Relaxed crystal structures

TaNbO5 (Pnma), relaxed in r2SCANh:
{"group": "Pnma", "cell": {"a": 12.255, "b": 5.692, "c": 7.119}, "sites": [["Ta", "4c", 0.1552, 0.25, 0.4678], ["Nb", "4c", 0.4448, 0.25, 0.6498], ["O", "4a", 0, 0, 0], ["O", "4c", 0.0769, 0.25, 0.6896], ["O", "4c", 0.3037, 0.25, 0.5184], ["O", "8d", 0.1198, 0.5109, 0.332]]}

PtTa7Nb7WO40 (Cm), relaxed in r2SCANh:
{"group": "Cm", "cell": {"a": 14.204, "b": 11.362, "c": 12.237, "beta": 90.18}, "sites": [["W", "2a", 0.2345, 0, 0.1563], ["Ta", "2a", 0.7343, 0, 0.1553], ["Ta", "2a", 0.0159, 0, 0.657], ["Ta", "2a", 0.5166, 0, 0.647], ["Ta", "4b", 0.263, 0.2527, 0.8455], ["Ta", "4b", 0.4815, 0.25, 0.3449], ["Pt", "2a", 0.3298, 0, 0.4378], ["Nb", "2a", 0.8222, 0, 0.4471], ["Nb", "2a", 0.4211, 0, 0.9325], ["Nb", "2a", 0.926, 0, 0.9472], ["Nb", "4b", 0.178, 0.2421, 0.5518], ["Nb", "4b", 0.0709, 0.2565, 0.0543], ["O", "2a", 0.3412, 0, 0.082], ["O", "2a", 0.847, 0, 0.0813], ["O", "2a", 0.4057, 0, 0.57], ["O", "2a", 0.9058, 0, 0.5768], ["O", "4b", 0.1511, 0.2528, 0.9215], ["O", "4b", 0.092, 0.2484, 0.424], ["O", "2a", 0.2537, 0, 0.3], ["O", "2a", 0.7561, 0, 0.3032], ["O", "2a", 0.4876, 0, 0.8005], ["O", "2a", 0.9892, 0, 0.8058], ["O", "4b", 0.2416, 0.2525, 0.6977], ["O", "4b", 0.0113, 0.2487, 0.1959], ["O", "4b", 0.0012, 0.125, 0.0015], ["O", "4b", 0.4952, 0.1236, 0.0006], ["O", "4b", 0.2505, 0.1246, 0.4989], ["O", "4b", 0.7504, 0.126, 0.4988], ["O", "4b", 0.1697, 0.126, 0.1187], ["O", "4b", 0.667, 0.1319, 0.1177], ["O", "4b", 0.0849, 0.13, 0.6235], ["O", "4b", 0.5856, 0.1294, 0.6163], ["O", "4b", 0.3295, 0.1188, 0.8834], ["O", "4b", 0.8323, 0.1191, 0.8842], ["O", "4b", 0.4122, 0.1198, 0.3748], ["O", "4b", 0.9148, 0.119, 0.3779]]}

IrTa7Nb7ReO40 (Cm), relaxed in r2SCANh:
{"group": "Cm", "cell": {"a": 14.223, "b": 11.382, "c": 12.266, "beta": 90.36}, "sites": [["Re", "2a", 0.2343, 0, 0.1581], ["Ta", "2a", 0.7341, 0, 0.1547], ["Ta", "2a", 0.0168, 0, 0.6582], ["Ta", "2a", 0.517, 0, 0.6439], ["Ta", "4b", 0.2607, 0.255, 0.847], ["Ta", "4b", 0.4811, 0.2506, 0.3446], ["Ir", "2a", 0.3287, 0, 0.4367], ["Nb", "2a", 0.8223, 0, 0.4471], ["Nb", "2a", 0.4169, 0, 0.9246], ["Nb", "2a", 0.9271, 0, 0.9484], ["Nb", "4b", 0.1783, 0.2417, 0.5514], ["Nb", "4b", 0.0666, 0.2625, 0.0533], ["O", "2a", 0.3395, 0, 0.0888], ["O", "2a", 0.8474, 0, 0.0826], ["O", "2a", 0.408, 0, 0.5664], ["O", "2a", 0.9085, 0, 0.5742], ["O", "4b", 0.1486, 0.2555, 0.9219], ["O", "4b", 0.0913, 0.2464, 0.4251], ["O", "2a", 0.2543, 0, 0.2971], ["O", "2a", 0.7544, 0, 0.3017], ["O", "2a", 0.4841, 0, 0.7984], ["O", "2a", 0.9871, 0, 0.8071], ["O", "4b", 0.2421, 0.2549, 0.7002], ["O", "4b", 0.0124, 0.2499, 0.1946], ["O", "4b", 0.0029, 0.1248, 0.0028], ["O", "4b", 0.49, 0.1216, 0.0004], ["O", "4b", 0.2502, 0.1259, 0.4998], ["O", "4b", 0.7511, 0.1255, 0.4988], ["O", "4b", 0.1716, 0.1237, 0.1221], ["O", "4b", 0.6665, 0.1321, 0.1157], ["O", "4b", 0.0867, 0.129, 0.6268], ["O", "4b", 0.5857, 0.1297, 0.6164], ["O", "4b", 0.3247, 0.1183, 0.8869], ["O", "4b", 0.8322, 0.1195, 0.8876], ["O", "4b", 0.4117, 0.1222, 0.3729], ["O", "4b", 0.913, 0.1189, 0.3751]]}

RhTa7Nb7ReO40 (Cm), relaxed in r2SCANh:
{"group": "Cm", "cell": {"a": 14.218, "b": 11.375, "c": 12.265, "beta": 90.33}, "sites": [["Re", "2a", 0.2341, 0, 0.1581], ["Ta", "2a", 0.7341, 0, 0.1546], ["Ta", "2a", 0.017, 0, 0.6582], ["Ta", "2a", 0.5173, 0, 0.6438], ["Ta", "4b", 0.2603, 0.2552, 0.847], ["Ta", "4b", 0.4811, 0.2503, 0.3448], ["Rh", "2a", 0.3301, 0, 0.4379], ["Nb", "2a", 0.8224, 0, 0.4468], ["Nb", "2a", 0.4162, 0, 0.9242], ["Nb", "2a", 0.927, 0, 0.9485], ["Nb", "4b", 0.1789, 0.2412, 0.5512], ["Nb", "4b", 0.0661, 0.263, 0.0531], ["O", "2a", 0.34, 0, 0.0909], ["O", "2a", 0.8476, 0, 0.0831], ["O", "2a", 0.4087, 0, 0.5665], ["O", "2a", 0.909, 0, 0.5737], ["O", "4b", 0.1477, 0.2564, 0.9212], ["O", "4b", 0.0912, 0.2461, 0.4257], ["O", "2a", 0.2509, 0, 0.2968], ["O", "2a", 0.7539, 0, 0.3017], ["O", "2a", 0.4832, 0, 0.7983], ["O", "2a", 0.9867, 0, 0.807], ["O", "4b", 0.2427, 0.2548, 0.7002], ["O", "4b", 0.0132, 0.2498, 0.1949], ["O", "4b", 0.0028, 0.125, 0.0029], ["O", "4b", 0.4892, 0.1213, 0.0007], ["O", "4b", 0.2509, 0.1257, 0.5006], ["O", "4b", 0.7511, 0.1254, 0.4988], ["O", "4b", 0.1721, 0.1233, 0.1203], ["O", "4b", 0.6666, 0.1322, 0.1151], ["O", "4b", 0.0869, 0.1292, 0.6274], ["O", "4b", 0.5863, 0.1298, 0.6171], ["O", "4b", 0.3237, 0.1182, 0.8882], ["O", "4b", 0.8319, 0.1195, 0.8881], ["O", "4b", 0.4121, 0.1217, 0.3724], ["O", "4b", 0.9128, 0.1189, 0.3746]]}

BiTa8Nb7O40 (Cm), relaxed in r2SCANh:
{"group": "Cm", "cell": {"a": 14.264, "b": 11.422, "c": 12.276, "beta": 90.36}, "sites": [["Ta", "2a", 0.2329, 0, 0.152], ["Ta", "2a", 0.7325, 0, 0.1561], ["Ta", "2a", 0.0142, 0, 0.6578], ["Ta", "2a", 0.517, 0, 0.6605], ["Ta", "4b", 0.2638, 0.2502, 0.8485], ["Ta", "4b", 0.4823, 0.2542, 0.3442], ["Bi", "2a", 0.3262, 0, 0.4389], ["Nb", "2a", 0.8197, 0, 0.4478], ["Nb", "2a", 0.4224, 0, 0.9487], ["Nb", "2a", 0.9228, 0, 0.9475], ["Nb", "4b", 0.1735, 0.2489, 0.56], ["Nb", "4b", 0.0743, 0.2498, 0.0542], ["O", "2a", 0.3482, 0, 0.0852], ["O", "2a", 0.8442, 0, 0.0804], ["O", "2a", 0.4085, 0, 0.5774], ["O", "2a", 0.9048, 0, 0.5764], ["O", "4b", 0.1503, 0.2538, 0.9201], ["O", "4b", 0.088, 0.2519, 0.4308], ["O", "2a", 0.2421, 0, 0.3029], ["O", "2a", 0.756, 0, 0.3049], ["O", "2a", 0.4863, 0, 0.8076], ["O", "2a", 0.9855, 0, 0.8049], ["O", "4b", 0.242, 0.2497, 0.6996], ["O", "4b", 0.0148, 0.2402, 0.1984], ["O", "4b", -0.0017, 0.1251, 0.0002], ["O", "4b", 0.4975, 0.1253, 0.0037], ["O", "4b", 0.2476, 0.1315, 0.5026], ["O", "4b", 0.7466, 0.1237, 0.5025], ["O", "4b", 0.1691, 0.1305, 0.1093], ["O", "4b", 0.6651, 0.1304, 0.1194], ["O", "4b", 0.0834, 0.13, 0.6253], ["O", "4b", 0.5858, 0.1296, 0.6287], ["O", "4b", 0.3296, 0.1191, 0.888], ["O", "4b", 0.8309, 0.1195, 0.8847], ["O", "4b", 0.4126, 0.1211, 0.3665], ["O", "4b", 0.9126, 0.1192, 0.3807]]}

RhTa7Nb7ReO40 (P1), relaxed in r2SCANh:
{"group": "P1", "cell": {"a": 9.05, "b": 9.092, "c": 12.241, "alpha": 90.09, "beta": 89.61, "gamma": 102.74}, "sites": [["Re", "1a", 0.7314, 0.7668, 0.345], ["Ta", "1a", 0.2279, 0.7619, 0.1595], ["Ta", "1a", 0.7282, 0.2646, 0.1565], ["Ta", "1a", 0.0169, 0.9965, 0.6544], ["Ta", "1a", 0.5198, 0.4889, 0.6522], ["Ta", "1a", 0.5108, 0.9779, 0.8456], ["Ta", "1a", 0.0165, 0.4729, 0.842], ["Ta", "1a", 0.235, 0.2681, 0.347], ["Rh", "1a", 0.3304, 0.6711, 0.443], ["Nb", "1a", 0.8311, 0.1972, 0.4506], ["Nb", "1a", 0.4283, 0.571, 0.9451], ["Nb", "1a", 0.9219, 0.068, 0.944], ["Nb", "1a", 0.4259, 0.0673, 0.5522], ["Nb", "1a", 0.9408, 0.5927, 0.5597], ["Nb", "1a", 0.3197, 0.1714, 0.0575], ["Nb", "1a", 0.8304, 0.6675, 0.0517], ["O", "1a", 0.335, 0.651, 0.0753], ["O", "1a", 0.8453, 0.169, 0.0692], ["O", "1a", 0.401, 0.5914, 0.5797], ["O", "1a", 0.9098, 0.1187, 0.5848], ["O", "1a", 0.4061, 0.0954, 0.9248], ["O", "1a", 0.9073, 0.586, 0.9268], ["O", "1a", 0.3521, 0.161, 0.4219], ["O", "1a", 0.8421, 0.6573, 0.4036], ["O", "1a", 0.2677, 0.7481, 0.3021], ["O", "1a", 0.7644, 0.2292, 0.3013], ["O", "1a", 0.4984, 0.5137, 0.8058], ["O", "1a", 0.9912, -0.0032, 0.8053], ["O", "1a", 0.4924, 0.0102, 0.6988], ["O", "1a", 0.9988, 0.5202, 0.6955], ["O", "1a", 0.2566, 0.2431, 0.1962], ["O", "1a", 0.7427, 0.7562, 0.2044], ["O", "1a", 0.1249, 0.1404, -0.0054], ["O", "1a", 0.8885, 0.8764, 0.0113], ["O", "1a", 0.6302, 0.6428, 0.0024], ["O", "1a", 0.3932, 0.3767, 0.0056], ["O", "1a", 0.3769, 0.8785, 0.5023], ["O", "1a", 0.1251, 0.6322, 0.4985], ["O", "1a", 0.8701, 0.3927, 0.4922], ["O", "1a", 0.6336, 0.1195, 0.4972], ["O", "1a", 0.279, 0.9616, 0.1164], ["O", "1a", 0.0203, 0.6925, 0.136], ["O", "1a", 0.7724, 0.4695, 0.1292], ["O", "1a", 0.531, 0.1877, 0.1266], ["O", "1a", 0.2157, 0.0576, 0.6215], ["O", "1a", 0.9501, 0.804, 0.6012], ["O", "1a", 0.7199, 0.5629, 0.6119], ["O", "1a", 0.469, 0.29, 0.6175], ["O", "1a", 0.4351, 0.78, 0.8787], ["O", "1a", 0.2118, 0.5211, 0.8823], ["O", "1a", 0.9424, 0.2742, 0.8639], ["O", "1a", 0.7122, 0.0264, 0.8844], ["O", "1a", 0.5464, 0.7065, 0.3858], ["O", "1a", 0.2903, 0.4648, 0.38], ["O", "1a", 0.0345, 0.1943, 0.3852], ["O", "1a", 0.7979, 0.9491, 0.3855]]}

RhTa7Nb7TcO40 (Cm), relaxed in r2SCANh:
{"group": "Cm", "cell": {"a": 14.24, "b": 11.376, "c": 12.215, "beta": 90.64}, "sites": [["Tc", "2a", 0.5144, 0, 0.6539], ["Ta", "2a", 0.2336, 0, 0.1617], ["Ta", "2a", 0.7347, 0, 0.1539], ["Ta", "2a", 0.0167, 0, 0.6555], ["Ta", "4b", 0.2658, 0.2485, 0.8447], ["Ta", "4b", 0.4817, 0.2515, 0.3437], ["Rh", "2a", 0.3366, 0, 0.44], ["Nb", "2a", 0.8201, 0, 0.4461], ["Nb", "2a", 0.4208, 0, 0.9536], ["Nb", "2a", 0.9237, 0, 0.9453], ["Nb", "4b", 0.1824, 0.2353, 0.5481], ["Nb", "4b", 0.0754, 0.2486, 0.0565], ["O", "2a", 0.3458, 0, 0.08], ["O", "2a", 0.8475, 0, 0.0803], ["O", "2a", 0.4108, 0, 0.5815], ["O", "2a", 0.9066, 0, 0.5751], ["O", "4b", 0.1567, 0.2427, 0.9242], ["O", "4b", 0.0926, 0.2451, 0.4252], ["O", "2a", 0.2626, 0, 0.3053], ["O", "2a", 0.7541, 0, 0.3035], ["O", "2a", 0.4936, 0, 0.7919], ["O", "2a", 0.9878, 0, 0.803], ["O", "4b", 0.2371, 0.2545, 0.6974], ["O", "4b", 0.0076, 0.2528, 0.193], ["O", "4b", 0, 0.125, -0.001], ["O", "4b", 0.5019, 0.1239, -0.0065], ["O", "4b", 0.2559, 0.1242, 0.4997], ["O", "4b", 0.7467, 0.1244, 0.5011], ["O", "4b", 0.1649, 0.1308, 0.1255], ["O", "4b", 0.6672, 0.1305, 0.1162], ["O", "4b", 0.0852, 0.1311, 0.6222], ["O", "4b", 0.5771, 0.1213, 0.6212], ["O", "4b", 0.3375, 0.1177, 0.8748], ["O", "4b", 0.8315, 0.1197, 0.8829], ["O", "4b", 0.4193, 0.1207, 0.3798], ["O", "4b", 0.9107, 0.1204, 0.3777]]}

IrTa7Nb7ReO40 (P1), relaxed in r2SCANh:
{"group": "P1", "cell": {"a": 9.115, "b": 9.114, "c": 12.223, "alpha": 89.37, "beta": 90.61, "gamma": 102.76}, "sites": [["Re", "1a", 0.5155, 0.4844, 0.6542], ["Ta", "1a", 0.7332, 0.7705, 0.3424], ["Ta", "1a", 0.2278, 0.7622, 0.1599], ["Ta", "1a", 0.7299, 0.2609, 0.1529], ["Ta", "1a", 0.017, -0.0168, 0.6556], ["Ta", "1a", 0.5098, 0.9791, 0.8451], ["Ta", "1a", 0.0122, 0.4813, 0.8451], ["Ta", "1a", 0.2299, 0.2669, 0.3426], ["Ir", "1a", 0.3349, 0.665, 0.4391], ["Nb", "1a", 0.8201, 0.1799, 0.445], ["Nb", "1a", 0.4174, 0.5774, 0.9546], ["Nb", "1a", 0.921, 0.0736, 0.9454], ["Nb", "1a", 0.4183, 0.054, 0.549], ["Nb", "1a", 0.9456, 0.5816, 0.5486], ["Nb", "1a", 0.3212, 0.1707, 0.0552], ["Nb", "1a", 0.8231, 0.6729, 0.0551], ["O", "1a", 0.3446, 0.6517, 0.0818], ["O", "1a", 0.8467, 0.1514, 0.0803], ["O", "1a", 0.4128, 0.5858, 0.576], ["O", "1a", 0.9075, 0.0925, 0.5733], ["O", "1a", 0.3984, 0.0886, 0.9218], ["O", "1a", 0.91, 0.5992, 0.9223], ["O", "1a", 0.3375, 0.1557, 0.427], ["O", "1a", 0.8442, 0.6622, 0.4263], ["O", "1a", 0.2604, 0.7415, 0.3042], ["O", "1a", 0.7541, 0.2474, 0.3025], ["O", "1a", 0.4888, 0.5088, 0.7923], ["O", "1a", 0.9853, 1.0121, 0.8028], ["O", "1a", 0.4938, 0.0146, 0.6973], ["O", "1a", -0.0137, 0.5079, 0.6972], ["O", "1a", 0.2604, 0.242, 0.1926], ["O", "1a", 0.7549, 0.7379, 0.1922], ["O", "1a", 0.1255, 0.1365, 0.9947], ["O", "1a", 0.8859, 0.8758, 0.0023], ["O", "1a", 0.6256, 0.6331, 0.9897], ["O", "1a", 0.3882, 0.3756, -0.0027], ["O", "1a", 0.3782, 0.8691, 0.4999], ["O", "1a", 0.1299, 0.6194, 0.4984], ["O", "1a", 0.8702, 0.3769, 0.501], ["O", "1a", 0.6225, 0.1268, 0.4998], ["O", "1a", 0.2818, 0.9608, 0.1185], ["O", "1a", 1.0293, 0.6895, 0.1262], ["O", "1a", 0.7833, 0.4587, 0.111], ["O", "1a", 0.5324, 0.188, 0.1183], ["O", "1a", 0.217, 0.0454, 0.6241], ["O", "1a", 0.9562, 0.7837, 0.6224], ["O", "1a", 0.7025, 0.544, 0.6246], ["O", "1a", 0.4591, 0.2976, 0.6234], ["O", "1a", 0.4399, 0.7778, 0.8743], ["O", "1a", 0.214, 0.5326, 0.8806], ["O", "1a", 0.937, 0.2843, 0.8802], ["O", "1a", 0.7073, 1.0354, 0.8869], ["O", "1a", 0.5392, 0.7055, 0.3779], ["O", "1a", 0.2966, 0.4616, 0.3761], ["O", "1a", 0.0311, 0.2108, 0.3767], ["O", "1a", 0.7913, 0.9697, 0.3752]]}
